Relaxed point defects in Sb2GeTe4 (R-3m)

Each is one defect in a periodic cell, named by the atoms that it adds and removes. Nearby atoms may have rearranged, and its site needn't be the most stable one. Unless it was free, the lattice is the bulk crystal's, which may come from another functional.

One Te vacancy (Ge7Sb14Te27, charge +2), loosely relaxed in r2SCAN+rVV10:
48
Lattice="-10.6489 3.6889 0 -2.1298 11.0666 0 0 -4.9185 -13.7944" pbc="T T T"
Ge -2.177 -1.266 -13.782
Ge -2.127 6.145 -13.756
Te -8.49 0.019 -12.122
Te -4.252 -0.012 -12.067
Te -2.146 3.675 -12.117
Te -4.28 7.408 -12.1
Te -10.627 3.602 -12.001
Te -6.355 3.73 -12.008
Te -8.596 7.402 -11.953
Sb -10.648 1.396 -10.164
Sb -4.408 4.86 -10.179
Sb -10.533 8.557 -10.154
Sb -6.423 1.185 -10.012
Sb -2.182 1.287 -10.03
Sb -8.531 4.934 -9.963
Sb -6.337 8.633 -10.021
Te -2.069 -1.183 -8.326
Te -8.519 2.431 -8.289
Te -4.261 2.479 -8.322
Te -10.64 6.182 -8.318
Te -6.35 6.154 -8.309
Te -8.497 9.802 -8.315
Te -4.307 -0.013 -5.484
Te -10.67 3.693 -5.477
Te -6.414 3.667 -5.476
Te -8.552 7.376 -5.486
Te -4.257 7.35 -5.486
Te -10.707 11.01 -5.472
Te -2.146 3.682 -5.443
Sb -2.134 1.213 -3.76
Sb -8.511 4.935 -3.8
Sb -4.261 4.906 -3.757
Sb -6.377 8.612 -3.761
Sb -2.088 8.565 -3.778
Sb -6.382 1.204 -3.734
Sb -10.634 8.588 -3.706
Te -8.529 2.48 -1.674
Te -4.263 2.451 -1.697
Te -10.66 6.133 -1.673
Te -6.391 6.156 -1.684
Te -2.121 6.155 -1.687
Te -8.522 9.84 -1.673
Te -4.271 9.818 -1.676
Ge -8.583 7.308 -0.106
Ge -6.265 11.049 -0.139
Ge -10.722 11.201 -0.121
Ge -6.382 3.789 -0.027
Ge -4.211 7.332 -0.004

One Te vacancy (Ge7Sb14Te27, charge -2), loosely relaxed in r2SCAN+rVV10:
48
Lattice="-10.6489 3.6889 0 -2.1298 11.0666 0 0 -4.9185 -13.7944" pbc="T T T"
Ge -6.318 -1.356 -13.735
Ge -4.238 2.439 -13.709
Ge -6.439 6.181 -13.661
Te -6.377 3.63 -12.162
Te -2.161 3.588 -12.191
Te -10.601 3.771 -12.235
Te -4.263 7.381 -12.193
Te -4.257 -0.043 -12.135
Te -8.489 7.359 -12.122
Te -8.644 -0.389 -11.689
Sb -3.999 4.978 -10.211
Sb -6.354 1.136 -10.061
Sb -10.657 1.342 -9.956
Sb -2.01 1.265 -9.974
Sb -8.494 4.968 -9.994
Sb -6.404 8.648 -9.937
Sb -12.002 9.771 -9.153
Te -4.124 2.563 -8.415
Te -10.578 6.172 -8.391
Te -8.444 2.47 -8.334
Te -6.279 6.12 -8.348
Te -8.44 9.849 -8.337
Te -2.125 -1.229 -8.189
Te -2.11 3.72 -5.573
Te -4.263 0.016 -5.535
Te -10.67 3.613 -5.508
Te -6.413 3.646 -5.515
Te -8.546 7.309 -5.542
Te -4.234 7.291 -5.547
Te -10.663 10.994 -5.515
Sb -2.095 1.138 -3.801
Sb -6.346 1.245 -3.808
Sb -4.166 4.907 -3.763
Sb -6.38 8.497 -3.845
Sb -10.639 8.559 -3.791
Sb -8.46 4.871 -3.682
Sb -2.09 8.606 -3.728
Te -8.504 2.457 -1.769
Te -6.386 6.142 -1.834
Te -2.115 6.089 -1.775
Te -8.504 9.745 -1.752
Te -4.232 9.826 -1.805
Te -4.306 2.428 -1.714
Te -10.653 6.1 -1.735
Ge -8.471 7.487 -0.056
Ge -2.248 11.026 -0.08
Ge -2.069 3.681 -0.047
Ge -10.549 10.992 -0.032

One Sb vacancy (Ge7Sb13Te28, charge -3), relaxed in r2SCAN+rVV10:
48
Lattice="-10.6489 3.6889 0 -2.1298 11.0666 0 0 -4.9185 -13.7944" pbc="T T T"
Ge -2.155 -1.252 -13.78
Ge -6.308 -1.13 -13.676
Ge -8.635 2.488 -13.689
Ge -10.658 6.168 -13.732
Ge -12.729 9.729 -13.724
Te -8.501 0.009 -12.146
Te -4.217 0.033 -12.101
Te -10.676 3.699 -12.105
Te -6.389 3.679 -12.137
Te -2.109 3.678 -12.129
Te -8.511 7.374 -12.12
Te -4.243 7.383 -12.126
Sb -10.744 1.287 -10.03
Sb -6.33 1.296 -10.005
Sb -4.293 4.828 -9.989
Sb -8.631 4.979 -10
Sb -10.67 8.551 -10.043
Sb -6.296 8.657 -10.007
Te -2.095 -1.172 -8.416
Te -4.195 2.431 -8.424
Te -10.695 6.142 -8.431
Te -8.531 2.478 -8.321
Te -2.11 6.121 -8.341
Te -6.375 6.175 -8.33
Te -8.468 9.857 -8.344
Te -4.277 0.005 -5.522
Te -10.678 3.681 -5.491
Te -6.428 3.686 -5.477
Te -2.147 3.673 -5.487
Te -4.283 7.338 -5.472
Te -8.527 7.376 -5.492
Te -10.675 11.063 -5.492
Sb -6.38 1.205 -3.743
Sb -2.118 1.25 -3.738
Sb -8.514 4.894 -3.745
Sb -4.273 4.953 -3.701
Sb -10.633 8.565 -3.709
Sb -6.379 8.602 -3.741
Sb -2.092 8.602 -3.701
Te -10.669 6.164 -1.761
Te -4.259 2.447 -1.72
Te -8.505 2.455 -1.739
Te -6.368 6.154 -1.741
Te -2.112 6.151 -1.729
Te -8.508 9.839 -1.739
Te -4.261 9.822 -1.731
Ge -4.3 7.372 -0.023
Ge -6.393 11.073 -0.004

One Ge vacancy (Ge6Sb14Te28, charge -2), relaxed in r2SCAN+rVV10:
48
Lattice="-10.6489 3.6889 0 -2.1298 11.0666 0 0 -4.9185 -13.7944" pbc="T T T"
Ge -2.108 -1.286 -13.787
Ge -6.438 -1.237 -13.786
Te -8.532 -0.012 -12.116
Te -4.254 -0.013 -12.114
Te -10.645 3.682 -12.113
Te -6.391 3.693 -12.12
Te -2.144 3.687 -12.092
Te -8.518 7.375 -12.105
Te -4.242 7.37 -12.108
Sb -6.467 1.169 -10.18
Sb -6.3 8.593 -10.157
Sb -2.154 1.333 -10.137
Sb -8.513 4.926 -10.076
Sb -4.27 4.913 -10.094
Sb -10.626 8.641 -10.055
Sb -10.676 1.266 -10.04
Te -4.229 2.483 -8.359
Te -10.606 6.182 -8.352
Te -6.354 6.156 -8.354
Te -8.492 9.85 -8.37
Te -2.091 -1.232 -8.33
Te -8.481 2.474 -8.348
Te -2.102 6.159 -8.334
Te -10.662 3.676 -5.466
Te -6.416 3.678 -5.453
Te -2.163 3.651 -5.456
Te -4.29 7.359 -5.456
Te -10.679 11.066 -5.474
Te -4.278 -0.019 -5.433
Te -8.545 7.347 -5.444
Sb -2.101 8.567 -3.76
Sb -2.145 1.19 -3.743
Sb -8.504 4.917 -3.701
Sb -4.259 4.905 -3.735
Sb -10.618 8.499 -3.67
Sb -6.474 1.239 -3.646
Sb -6.307 8.665 -3.619
Te -8.53 2.461 -1.692
Te -4.252 2.457 -1.697
Te -10.625 6.147 -1.712
Te -6.377 6.138 -1.68
Te -2.126 6.151 -1.688
Te -8.518 9.847 -1.688
Te -4.234 9.846 -1.687
Ge -8.547 7.356 -0.003
Ge -4.217 7.392 -0.007
Ge -10.677 11.112 -0.007
Ge -6.345 11.073 -0.016

One interstitial Te atom (Ge7Sb14Te29, charge -2), loosely relaxed in r2SCAN+rVV10:
50
Lattice="-10.6489 3.6889 0 -2.1298 11.0666 0 0 -4.9185 -13.7944" pbc="T T T"
Ge -8.507 2.509 -13.792
Ge -2.14 6.115 -13.781
Ge -4.284 2.468 -13.709
Te -8.52 7.388 -12.262
Te -4.411 -0.048 -12.205
Te -8.505 0.073 -12.17
Te -6.333 3.927 -12.249
Te -10.632 3.634 -12.099
Te -1.965 3.552 -12.143
Te -4.171 7.372 -12.13
Sb -2.319 1.032 -10.162
Sb -6.47 1.658 -10.223
Sb -3.893 4.898 -10.214
Sb -10.695 1.266 -10.053
Sb -8.811 5.091 -9.895
Sb -6.361 8.193 -9.922
Sb -10.32 9 -9.943
Te -4.17 2.533 -8.459
Te -6.335 -0.475 -8.433
Te -8.511 2.607 -8.365
Te -5.868 5.738 -8.41
Te -2.265 -1.387 -8.331
Te -11.137 5.66 -8.272
Te -1.916 6.146 -8.302
Te -8.499 7.485 -8.229
Te -4.297 -0.017 -5.463
Te -6.46 3.71 -5.454
Te -2.151 3.665 -5.452
Te -4.279 7.376 -5.457
Te -10.67 3.57 -5.405
Te -10.684 11.022 -5.422
Te -8.609 7.245 -5.059
Sb -6.391 1.228 -3.773
Sb -2.115 1.181 -3.727
Sb -4.275 4.91 -3.741
Sb -2.155 8.577 -3.666
Sb -10.74 8.619 -3.579
Sb -6.344 8.586 -3.585
Sb -8.523 4.811 -3.537
Te -4.252 2.506 -1.769
Te -10.681 6.115 -1.662
Te -2.188 6.103 -1.662
Te -6.368 6.17 -1.709
Te -4.221 9.847 -1.711
Te -8.486 9.85 -1.748
Te -10.687 13.381 -1.654
Ge -6.392 3.647 -0.054
Ge -6.462 11.165 -0.07
Ge -2.218 3.74 -0.011
Ge -10.626 11.05 -0.006

One interstitial Te atom (Ge7Sb14Te29, charge -1, atomic moments summing to 0.6 μB), loosely relaxed in r2SCAN+rVV10:
50
Lattice="-10.6489 3.6889 0 -2.1298 11.0666 0 0 -4.9185 -13.7944" pbc="T T T"
Ge -0.058 -4.824 -13.777
Ge -2.117 -1.204 -13.768
Ge -4.237 2.425 -13.757
Ge -10.605 6.155 -13.759
Te -4.329 -0.047 -12.183
Te -8.5 0.161 -12.246
Te -6.325 3.859 -12.225
Te -8.503 7.419 -12.245
Te -1.99 3.629 -12.088
Te -10.604 3.677 -12.116
Te -4.26 7.418 -12.094
Sb -6.356 1.512 -10.272
Sb -2.253 1.171 -10.204
Sb -10.555 9.01 -10.187
Sb -10.704 1.279 -10.065
Sb -4.054 4.941 -10.142
Sb -8.387 4.921 -10.049
Sb -6.628 8.518 -9.791
Te -4.175 2.534 -8.455
Te -6.37 -0.686 -8.429
Te -8.397 2.412 -8.397
Te -9.135 7.237 -8.415
Te -2.253 -1.328 -8.332
Te -6.069 5.818 -8.325
Te -1.997 6.157 -8.31
Te -11.064 5.179 -8.071
Te -4.273 0.001 -5.454
Te -6.429 3.69 -5.464
Te -2.106 3.665 -5.475
Te -4.266 7.375 -5.434
Te -10.689 11.064 -5.408
Te -10.654 3.498 -5.265
Te -8.496 7.329 -5.172
Sb -4.219 4.924 -3.762
Sb -2.111 1.195 -3.699
Sb -6.374 1.263 -3.745
Sb -10.662 8.64 -3.654
Sb -8.469 4.847 -3.584
Sb -6.329 8.607 -3.601
Sb -2.112 8.559 -3.549
Te -4.248 2.503 -1.735
Te -10.652 6.146 -1.68
Te -6.339 6.193 -1.708
Te -8.488 9.88 -1.74
Te -4.205 9.863 -1.668
Te -8.534 2.383 -1.643
Te -2.143 6.075 -1.633
Ge -6.441 11.219 -0.069
Ge -6.378 3.689 -0.036
Ge -8.507 7.49 -0.045

One interstitial Sb atom (Ge7Sb15Te28, charge +5), relaxed in r2SCAN+rVV10:
50
Lattice="-10.6489 3.6889 0 -2.1298 11.0666 0 0 -4.9185 -13.7944" pbc="T T T"
Ge -6.365 -1.339 -13.751
Ge -8.549 2.491 -13.745
Ge -10.792 6.07 -13.738
Te -8.492 0.008 -12.102
Te -4.245 0.012 -12.113
Te -10.656 3.689 -12.131
Te -6.347 3.736 -12.115
Te -2.096 3.699 -12.106
Te -8.529 7.378 -12.14
Te -4.269 7.427 -12.117
Sb -6.337 8.691 -10.427
Sb -10.547 1.147 -10.108
Sb -2.119 1.348 -10.115
Sb -6.326 1.364 -10.139
Sb -8.6 4.908 -10.073
Sb -4.234 4.976 -10.071
Sb -10.621 8.615 -10.07
Te -2.074 -1.212 -8.473
Te -8.51 2.473 -8.371
Te -4.188 2.54 -8.371
Te -8.556 10.037 -8.38
Te -6.374 5.937 -8.312
Te -10.619 6.17 -8.345
Te -2.077 6.167 -8.342
Sb -6.385 8.607 -6.9
Te -4.273 0.216 -5.492
Te -10.679 3.673 -5.458
Te -10.695 11.049 -5.459
Te -6.459 3.603 -5.432
Te -2.139 3.676 -5.425
Te -4.217 7.18 -5.422
Te -8.573 7.361 -5.329
Sb -6.413 1.175 -3.728
Sb -2.053 1.245 -3.729
Sb -8.529 4.8 -3.688
Sb -4.326 4.785 -3.662
Sb -2.152 8.606 -3.731
Sb -10.752 8.696 -3.692
Sb -6.445 8.534 -3.375
Te -4.3 2.419 -1.682
Te -8.552 2.454 -1.693
Te -6.404 6.144 -1.689
Te -2.159 6.142 -1.697
Te -10.641 6.155 -1.669
Te -8.51 9.793 -1.681
Te -4.25 9.843 -1.662
Ge -2.098 3.661 -0.051
Ge -10.509 3.773 -0.063
Ge -4.284 7.497 -0.05
Ge -6.391 11.07 0.001

One interstitial Sb atom (Ge7Sb15Te28, charge +3), loosely relaxed in r2SCAN+rVV10:
50
Lattice="-10.6489 3.6889 0 -2.1298 11.0666 0 0 -4.9185 -13.7944" pbc="T T T"
Ge -6.345 -1.287 -13.761
Ge -8.533 2.496 -13.768
Ge -10.766 6.038 -13.79
Te -8.492 0.011 -12.122
Te -4.256 0.017 -12.14
Te -10.668 3.668 -12.126
Te -6.369 3.731 -12.119
Te -2.123 3.704 -12.111
Te -8.528 7.366 -12.138
Te -4.243 7.378 -12.138
Sb -6.387 8.65 -10.404
Sb -10.577 1.143 -10.097
Sb -2.13 1.334 -10.119
Sb -6.355 1.361 -10.143
Sb -8.638 4.892 -10.08
Sb -4.21 4.934 -10.109
Sb -10.672 8.583 -10.116
Te -2.034 -1.185 -8.456
Te -8.537 9.962 -8.461
Te -8.496 2.453 -8.363
Te -4.205 2.499 -8.368
Te -6.4 6.023 -8.417
Te -2.072 6.134 -8.351
Te -10.634 6.174 -8.34
Sb -6.385 8.607 -6.899
Te -10.661 3.664 -5.467
Te -10.702 11.087 -5.452
Te -4.25 0.128 -5.384
Te -6.44 3.647 -5.433
Te -2.153 3.697 -5.434
Te -8.614 7.338 -5.342
Te -4.235 7.255 -5.343
Sb -6.44 1.218 -3.691
Sb -2.011 1.257 -3.723
Sb -8.519 4.816 -3.682
Sb -4.296 4.791 -3.657
Sb -2.108 8.638 -3.685
Sb -10.723 8.701 -3.704
Sb -6.392 8.572 -3.395
Te -8.524 2.447 -1.69
Te -4.279 2.422 -1.68
Te -6.391 6.137 -1.66
Te -2.159 6.14 -1.677
Te -10.63 6.176 -1.674
Te -8.532 9.839 -1.664
Te -4.25 9.854 -1.663
Ge -2.116 3.656 -0.028
Ge -10.535 3.806 -0.014
Ge -4.305 7.444 -0.039
Ge -6.39 11.07 0

One interstitial Sb atom (Ge7Sb15Te28, charge +4, atomic moments summing to 0.6 μB), relaxed in r2SCAN+rVV10:
50
Lattice="-10.6489 3.6889 0 -2.1298 11.0666 0 0 -4.9185 -13.7944" pbc="T T T"
Ge -6.359 -1.32 -13.753
Ge -8.545 2.494 -13.758
Ge -10.772 6.061 -13.754
Te -8.494 0.008 -12.113
Te -4.248 0.014 -12.125
Te -10.661 3.68 -12.127
Te -6.353 3.735 -12.117
Te -2.108 3.699 -12.11
Te -8.527 7.372 -12.14
Te -4.26 7.407 -12.13
Sb -6.352 8.68 -10.411
Sb -10.559 1.141 -10.107
Sb -2.124 1.347 -10.121
Sb -6.342 1.364 -10.143
Sb -8.612 4.902 -10.074
Sb -4.229 4.962 -10.09
Sb -10.644 8.6 -10.09
Te -2.056 -1.198 -8.472
Te -8.509 2.462 -8.369
Te -4.194 2.532 -8.376
Te -8.548 10.002 -8.419
Te -6.383 5.97 -8.35
Te -10.623 6.17 -8.344
Te -2.075 6.151 -8.35
Sb -6.384 8.609 -6.896
Te -10.67 3.671 -5.462
Te -10.7 11.066 -5.451
Te -4.265 0.188 -5.45
Te -6.452 3.619 -5.427
Te -2.143 3.685 -5.429
Te -4.225 7.212 -5.383
Te -8.593 7.351 -5.332
Sb -6.422 1.193 -3.709
Sb -2.035 1.249 -3.727
Sb -8.523 4.805 -3.682
Sb -4.309 4.785 -3.657
Sb -2.132 8.621 -3.71
Sb -10.743 8.699 -3.694
Sb -6.432 8.541 -3.388
Te -4.293 2.42 -1.682
Te -8.539 2.452 -1.69
Te -6.397 6.141 -1.678
Te -2.158 6.141 -1.687
Te -10.636 6.161 -1.672
Te -8.519 9.812 -1.671
Te -4.253 9.847 -1.664
Ge -2.102 3.656 -0.039
Ge -10.53 3.78 -0.047
Ge -4.291 7.477 -0.047
Ge -6.391 11.07 0

One interstitial Ge atom (Ge8Sb14Te28, charge +4), relaxed in r2SCAN+rVV10:
50
Lattice="-10.6489 3.6889 0 -2.1298 11.0666 0 0 -4.9185 -13.7944" pbc="T T T"
Ge -8.39 2.408 -13.761
Ge -4.295 2.473 -13.782
Ge -6.563 5.966 -13.792
Ge -2.185 6.086 -13.768
Ge -10.593 6.29 -13.738
Ge -3.115 -1.837 -13.342
Te -8.596 -0.009 -12.067
Te -2.183 3.669 -12.061
Te -10.553 3.761 -12.074
Te -8.549 7.37 -12.054
Te -4.415 -0.017 -11.99
Te -6.417 3.618 -12.032
Te -4.337 7.172 -11.995
Sb -10.769 1.192 -10.009
Sb -2.176 1.2 -10.006
Sb -10.741 8.594 -10.043
Sb -6.599 1.186 -9.932
Sb -4.334 4.76 -9.867
Sb -8.51 4.989 -9.945
Sb -6.484 8.584 -9.852
Te -2.159 -1.262 -8.258
Te -8.6 2.475 -8.27
Te -2.164 6.145 -8.283
Te -10.677 6.166 -8.29
Te -4.274 2.35 -8.233
Te -6.397 6.1 -8.182
Te -8.581 9.807 -8.24
Te -10.722 11.065 -5.582
Te -4.314 -0.065 -5.468
Te -6.395 3.616 -5.501
Te -10.722 3.744 -5.529
Te -2.181 3.673 -5.508
Te -4.311 7.34 -5.475
Te -8.542 7.364 -5.521
Sb -10.643 8.588 -3.913
Sb -2.152 8.716 -3.881
Sb -6.49 1.106 -3.808
Sb -2.172 1.207 -3.756
Sb -8.396 4.912 -3.836
Sb -4.225 4.907 -3.762
Sb -6.396 8.581 -3.703
Te -10.569 6.114 -1.767
Te -2.138 6.297 -1.77
Te -4.443 2.336 -1.683
Te -8.57 2.477 -1.726
Te -6.395 6.103 -1.692
Te -8.577 9.788 -1.709
Te -4.282 9.81 -1.709
Ge -1.225 4.245 -0.421
Ge -6.608 3.684 -0.009

One interstitial Ge atom (Ge8Sb14Te28, charge +2), relaxed in r2SCAN+rVV10:
50
Lattice="-10.6489 3.6889 0 -2.1298 11.0666 0 0 -4.9185 -13.7944" pbc="T T T"
Ge -6.352 -1.267 -13.771
Ge -8.527 2.486 -13.777
Ge -10.734 6.063 -13.792
Te -8.498 0.009 -12.11
Te -4.256 0.016 -12.133
Te -10.668 3.676 -12.115
Te -6.376 3.719 -12.11
Te -2.127 3.698 -12.095
Te -8.539 7.362 -12.131
Te -4.241 7.376 -12.131
Sb -6.4 8.636 -10.326
Sb -10.601 1.168 -10.077
Sb -6.374 1.324 -10.116
Sb -2.132 1.307 -10.098
Sb -8.615 4.9 -10.077
Sb -4.229 4.934 -10.09
Sb -10.673 8.591 -10.106
Te -2.075 -1.214 -8.423
Te -4.22 2.491 -8.355
Te -6.4 6.099 -8.413
Te -8.505 9.915 -8.436
Te -8.495 2.457 -8.343
Te -2.081 6.14 -8.334
Te -10.628 6.167 -8.332
Ge -6.385 8.611 -6.901
Te -10.664 3.67 -5.472
Te -2.152 3.696 -5.457
Te -10.693 11.083 -5.468
Te -4.249 0.058 -5.393
Te -6.431 3.66 -5.445
Te -4.275 7.298 -5.371
Te -8.571 7.363 -5.383
Sb -6.419 1.219 -3.707
Sb -2.033 1.251 -3.726
Sb -8.517 4.848 -3.701
Sb -4.276 4.828 -3.681
Sb -2.106 8.625 -3.696
Sb -10.693 8.675 -3.725
Sb -6.382 8.587 -3.478
Te -4.274 2.434 -1.686
Te -8.52 2.451 -1.706
Te -6.392 6.14 -1.665
Te -2.149 6.14 -1.687
Te -10.632 6.167 -1.683
Te -8.535 9.841 -1.668
Te -4.239 9.856 -1.671
Ge -2.122 3.664 -0.018
Ge -10.566 3.777 -0.009
Ge -4.298 7.422 -0.027
Ge -6.39 11.069 -0.001

One interstitial Ge atom (Ge8Sb14Te28, charge +3, atomic moments summing to 0.7 μB), relaxed in r2SCAN+rVV10:
50
Lattice="-10.6489 3.6889 0 -2.1298 11.0666 0 0 -4.9185 -13.7944" pbc="T T T"
Ge -6.354 -1.27 -13.77
Ge -8.528 2.484 -13.767
Ge -10.735 6.069 -13.789
Te -8.501 0.005 -12.107
Te -4.256 0.008 -12.129
Te -10.669 3.681 -12.123
Te -6.367 3.722 -12.106
Te -2.116 3.686 -12.098
Te -8.541 7.372 -12.141
Te -4.249 7.385 -12.127
Sb -6.4 8.638 -10.34
Sb -10.59 1.161 -10.09
Sb -6.35 1.344 -10.116
Sb -2.142 1.302 -10.093
Sb -8.614 4.905 -10.093
Sb -4.228 4.957 -10.084
Sb -10.667 8.588 -10.09
Te -2.103 -1.247 -8.424
Te -8.499 2.467 -8.36
Te -6.39 6.102 -8.402
Te -8.48 9.928 -8.42
Te -4.215 2.511 -8.347
Te -10.631 6.148 -8.339
Te -2.084 6.159 -8.332
Ge -6.385 8.611 -6.899
Te -6.436 3.636 -5.453
Te -10.66 3.692 -5.466
Te -10.689 11.059 -5.47
Te -4.26 0.054 -5.399
Te -2.15 3.683 -5.44
Te -4.295 7.29 -5.381
Te -8.545 7.398 -5.378
Sb -6.422 1.196 -3.714
Sb -2.033 1.246 -3.708
Sb -4.301 4.807 -3.684
Sb -8.507 4.85 -3.708
Sb -2.109 8.631 -3.712
Sb -10.707 8.68 -3.712
Sb -6.381 8.585 -3.462
Te -4.282 2.433 -1.691
Te -8.532 2.464 -1.704
Te -6.392 6.148 -1.673
Te -2.147 6.145 -1.692
Te -10.63 6.162 -1.676
Te -8.528 9.832 -1.674
Te -4.236 9.847 -1.661
Ge -2.12 3.667 -0.03
Ge -10.566 3.772 -0.012
Ge -4.296 7.426 -0.03
Ge -6.391 11.069 -0.001

Sb in place of one Ge atom (Ge15Sb33Te64, charge +1), relaxed in r2SCAN+rVV10:
112
Lattice="8.5191 -4.9185 -13.7944 0 9.837 -13.7944 8.5191 4.9185 13.7944" pbc="T T T"
Te 8.509 4.923 -22.105
Te 8.529 2.475 -19.308
Te 6.419 6.136 -19.31
Te 10.644 6.133 -19.309
Sb 8.534 0.026 -17.574
Sb 4.307 7.349 -17.577
Sb 12.762 7.349 -17.573
Sb 6.402 3.679 -17.541
Sb 10.666 3.677 -17.539
Sb 8.535 7.371 -17.54
Te 8.515 -2.4 -15.536
Te 6.386 1.236 -15.508
Te 10.645 1.236 -15.509
Te 4.264 4.917 -15.507
Te 8.516 4.92 -15.507
Te 12.769 4.916 -15.505
Te 2.182 8.576 -15.54
Te 6.392 8.603 -15.508
Te 10.638 8.603 -15.507
Te 14.854 8.576 -15.532
Ge 10.665 -1.197 -13.794
Ge 8.518 2.466 -13.8
Ge 2.148 6.116 -13.795
Ge 6.392 6.147 -13.796
Ge 10.641 6.147 -13.795
Ge 14.886 6.116 -13.793
Ge 12.736 9.837 -13.789
Sb 17.035 9.835 -13.794
Te 8.519 0.007 -12.091
Te 6.389 3.69 -12.092
Te 10.648 3.69 -12.089
Te 4.264 7.378 -12.091
Te 8.519 7.381 -12.089
Te 12.773 7.378 -12.089
Sb 6.373 1.249 -10.058
Sb 10.628 1.25 -10.058
Sb 4.252 4.927 -10.062
Sb 8.5 4.929 -10.057
Sb 12.751 4.926 -10.055
Sb 6.378 8.612 -10.059
Sb 10.623 8.612 -10.054
Sb 8.503 -2.432 -10.04
Sb 2.124 8.609 -10.04
Sb 14.877 8.609 -10.037
Te 6.378 -1.216 -8.3
Te 10.635 -1.215 -8.3
Te 4.248 2.468 -8.313
Te 8.505 2.467 -8.312
Te 12.761 2.465 -8.311
Te 2.126 6.147 -8.301
Te 14.888 6.147 -8.298
Te 6.377 6.152 -8.314
Te 10.63 6.151 -8.309
Te 4.254 9.835 -8.302
Te 8.504 9.839 -8.308
Te 12.759 9.836 -8.296
Te 4.278 0.002 -5.498
Te 8.53 0 -5.486
Te 12.779 0.003 -5.492
Te 2.147 3.69 -5.498
Te 6.404 3.688 -5.486
Te 10.657 3.687 -5.482
Te 14.909 3.69 -5.493
Te 4.273 7.373 -5.484
Te 8.53 7.371 -5.483
Te 12.788 7.37 -5.483
Te 6.401 11.054 -5.495
Te 10.658 11.054 -5.495
Sb 2.158 1.228 -3.76
Sb 14.91 1.228 -3.754
Sb 8.533 12.271 -3.754
Sb 6.412 1.228 -3.74
Sb 10.655 1.228 -3.736
Sb 4.284 4.911 -3.742
Sb 8.534 4.91 -3.739
Sb 12.782 4.912 -3.735
Sb 6.407 8.59 -3.738
Sb 10.662 8.59 -3.738
Te 4.26 2.461 -1.707
Te 8.515 2.459 -1.706
Te 12.772 2.461 -1.704
Te 6.385 6.148 -1.707
Te 10.645 6.148 -1.705
Te 8.516 9.832 -1.704
Ge 4.298 0.005 -0.004
Ge 8.517 0.001 -0.001
Ge 6.392 3.692 0
Ge 10.643 3.692 0.001
Ge 14.888 3.722 -0.003
Ge 4.258 7.378 0
Ge 8.517 7.373 0.001
Ge 12.777 7.378 -0.002
Te 6.396 1.237 1.711
Te 10.643 1.236 1.712
Te 2.181 1.262 1.738
Te 14.852 1.262 1.745
Te 4.265 4.922 1.711
Te 8.519 4.919 1.71
Te 12.771 4.922 1.711
Te 6.39 8.602 1.713
Te 10.648 8.601 1.71
Te 8.52 12.236 1.742
Sb 8.5 2.469 3.747
Sb 6.369 6.159 3.745
Sb 10.633 6.159 3.744
Sb 4.273 2.488 3.779
Sb 12.728 2.489 3.782
Sb 8.501 9.81 3.78
Te 6.391 3.705 5.515
Te 10.617 3.703 5.516
Te 8.506 7.361 5.513
Te 8.526 4.914 8.31
